Relaxed structures from a DFT study of perovskite SrTiO3 with 1 Sc for Ti and 1 Nb for Ti in 8 formula units; lowest arrangement found, stress-free

They can include metastable forms, forms that only their symmetry keeps from distorting, and reference structures, such as a clean host or a free molecule. Many lattices were held, and may come from another functional. Learned potentials proposed many of the starting structures, and made any amorphous part.

A crystal, started in the perovskite structure (1 Nb, 24 O, 1 Sc, 8 Sr and 6 Ti atoms), loosely relaxed in PBEsol with the lattice free:
40
Lattice="7.8581 -0.0032 -0.0113 -0.0032 7.8271 0.0043 -0.0113 0.0043 7.8574" pbc="T T T"
O 1.979 1.702 0.014
O 5.905 5.8 0.019
Sr 4.017 3.955 0.056
Sr 7.819 3.962 0.089
O 1.984 6.185 0.091
Sr -0.001 7.797 0.095
Sr 3.989 7.806 0.083
O 2.043 3.929 1.7
O 5.97 0.013 1.891
Ti 2.034 1.926 2.021
O 3.928 1.905 1.962
Ti 5.969 1.966 2.032
O 0 2.06 1.972
O 5.828 3.919 2.032
Ti 2.023 5.816 1.972
O 7.85 5.816 1.962
Ti 5.943 5.879 2.01
O 3.952 5.959 1.977
O 1.903 0.066 2.23
O 5.884 1.878 3.921
O 1.966 2.269 3.923
Sr 4.019 3.965 3.925
O 1.963 5.64 3.861
O 5.901 5.944 3.917
Sr 0.014 7.784 3.949
Sr 4.023 7.797 3.885
Sr 0.014 3.979 3.95
O 2.224 0.075 5.593
O 6.155 3.871 5.823
O -0.009 1.673 5.883
Nb 2 1.97 5.932
O 3.94 2.232 5.914
O 4.013 5.58 5.904
Sc 1.983 5.884 5.919
Ti 5.895 5.946 5.947
O 7.783 6.123 5.893
O 5.627 0.007 5.963
Ti 5.948 2.01 5.954
O 1.662 3.865 6.156
O 5.902 2.031 7.849

A crystal, started in the perovskite structure (1 Nb, 24 O, 1 Sc, 8 Sr and 6 Ti atoms), loosely relaxed in PBEsol with the lattice free:
40
Lattice="7.8134 -0.0001 -0.0028 -0.0001 7.8152 0.0043 -0.0027 0.0042 7.9163" pbc="T T T"
O 2.298 0.007 1.916
Ti 1.952 1.993 1.883
O 3.904 5.542 1.914
Nb 1.95 5.894 1.948
Ti 5.854 5.887 1.882
O 0.092 1.64 1.957
Sc 5.862 1.981 1.962
O 3.825 2.3 2.022
O 1.623 3.936 2.028
O 6.198 4.016 1.963
O 0.019 6.218 2.035
O 5.537 7.75 2.016
Sr 3.928 0.083 3.956
Sr 7.765 0.087 3.968
O 1.931 1.912 3.98
O 5.904 1.998 4.025
Sr 3.933 3.916 3.957
Sr 7.753 3.913 3.967
O 5.812 5.85 3.981
O 2.035 5.927 3.958
Ti 1.938 2.021 5.848
O 6.017 0.004 5.905
O 3.906 1.823 5.908
Ti 5.837 2.004 5.92
O 2.121 3.926 5.887
O 0.028 5.722 5.88
Ti 1.918 5.923 5.903
Ti 5.822 5.913 5.851
O 0.024 2.112 5.966
O 5.729 3.935 5.966
O 3.914 6.023 6.003
O 1.817 7.813 5.992
Sr 3.95 0.071 7.832
Sr 7.773 0.083 7.837
O 5.84 1.941 7.835
Sr 3.923 3.896 7.83
Sr 7.76 3.918 7.835
O 1.989 2.024 7.915
O 1.898 5.82 7.906
O 5.931 5.916 7.916

A crystal, started in the perovskite structure (1 Nb, 24 O, 1 Sc, 8 Sr and 6 Ti atoms), relaxed in PBEsol with the lattice free:
40
Lattice="7.849 0.0025 -0.0115 0.0025 7.8512 -0.0021 -0.0115 -0.0021 7.8504" pbc="T T T"
O 5.878 1.864 0.016
O 2.049 2.211 0.024
Sr 3.95 4.009 0.003
Sr 7.801 3.994 0.022
O 5.943 5.941 0.018
Sr 3.957 7.846 -0.003
Sr 7.782 0.009 0.052
O 1.962 5.573 0.086
O 2.057 7.837 1.709
O 0.032 1.863 1.941
Ti 5.852 2.003 1.915
O 5.978 3.901 1.904
O 3.963 5.801 1.936
Ti 5.879 5.933 1.93
Ti 1.953 5.97 1.945
Ti 1.932 2.033 1.954
O 3.954 2.008 2.028
O 0.008 5.942 1.992
O 5.845 7.835 2.037
O 1.915 3.863 2.233
Sr 3.987 4.011 3.842
O 1.935 1.658 3.928
O 5.949 2.01 3.94
Sr 7.807 3.991 3.879
O 5.879 5.808 3.913
O 2.006 6.114 3.852
Sr 3.96 7.827 3.856
Sr 7.823 7.832 3.858
O 2.268 3.841 5.636
Ti 5.86 2.027 5.836
O 6.171 7.838 5.823
O 3.954 1.653 5.866
Nb 1.954 1.953 5.873
O 0.008 2.211 5.937
O 7.782 5.575 5.859
Sc 1.963 5.878 5.891
Ti 5.91 5.974 5.853
O 4.017 6.112 5.933
O 5.642 3.862 5.957
O 1.721 0.042 6.192

A crystal, started in the perovskite structure (1 Nb, 24 O, 1 Sc, 8 Sr and 6 Ti atoms), relaxed in r2SCAN+rVV10 with the lattice free:
40
Lattice="7.8624 0.0011 -0.0112 0.0011 7.8618 -0.0029 -0.0112 -0.0028 7.8633" pbc="T T T"
O 5.908 1.882 0.014
O 2.02 2.199 0.02
Sr 3.96 4.001 0.012
Sr 7.818 3.991 0.026
O 5.933 5.939 0.017
Sr 3.969 7.846 0.005
Sr 7.806 7.862 0.048
O 1.976 5.608 0.084
O 2.045 7.849 1.726
Ti 5.869 1.999 1.923
O 5.974 3.906 1.915
Ti 5.896 5.934 1.941
Ti 1.963 5.972 1.95
O 0.03 1.882 1.964
Ti 1.94 2.03 1.964
O 3.96 2.002 1.999
O 3.968 5.824 1.951
O 0.005 5.939 1.979
O 5.863 7.846 2.025
O 1.929 3.869 2.214
O 1.96 1.68 3.93
O 5.93 2.002 3.944
Sr 3.994 4.009 3.858
Sr 7.83 3.994 3.889
O 5.901 5.827 3.916
O 1.989 6.105 3.854
Sr 3.974 7.835 3.869
Sr 7.84 7.84 3.874
O 2.246 3.847 5.653
O 6.156 7.849 5.842
O 3.957 1.677 5.896
Nb 1.962 1.955 5.887
Ti 5.878 2.026 5.852
O 0.004 2.198 5.919
O 7.791 5.607 5.88
Sc 1.967 5.885 5.9
Ti 5.917 5.974 5.871
O 4.022 6.105 5.92
O 5.666 3.867 5.956
O 1.729 0.043 6.172

A crystal, started in the perovskite structure (NbScSr8Ti6O24), relaxed in LDA with the lattice free:
{"group": "Cm", "cell": {"a": 11.026, "b": 10.976, "c": 7.757, "beta": 90.05}, "sites": [["Nb", "2a", 0.2504, 0.5, 0.2489], ["O", "2a", 0.2128, 0.5, 0.4906], ["O", "2a", 0.2416, 0, 0.4982], ["O", "2a", 0.2599, 0, 0.9989], ["O", "2a", 0.288, 0.5, 0.0054], ["O", "4b", 0.0227, 0.263, 0.494], ["O", "4b", 0.1212, 0.3696, 0.7827], ["O", "4b", 0.1254, 0.3735, 0.2094], ["O", "4b", 0.1257, 0.1249, 0.2378], ["O", "4b", 0.1261, 0.1238, 0.758], ["O", "4b", 0.3745, 0.1242, 0.7394], ["O", "4b", 0.3756, 0.3734, 0.2853], ["O", "4b", 0.3762, 0.1246, 0.2577], ["O", "4b", 0.3804, 0.3699, 0.7087], ["O", "4b", 0.4782, 0.2633, 0.9998], ["Sc", "2a", 0.251, 0.5, 0.7489], ["Sr", "2a", 0.0066, 0, 0.5068], ["Sr", "2a", 0.0103, 0, 0.999], ["Sr", "2a", 0.4909, 0, 0.5084], ["Sr", "2a", 0.4945, 0, 0.9959], ["Sr", "4b", 0.2495, 0.2462, 0.9968], ["Sr", "4b", 0.2508, 0.2465, 0.5075], ["Ti", "2a", 0.2501, 0, 0.2524], ["Ti", "2a", 0.2501, 0, 0.7527], ["Ti", "4b", 0.0008, 0.251, 0.2564], ["Ti", "4b", 0.4994, 0.2506, 0.7577]]}
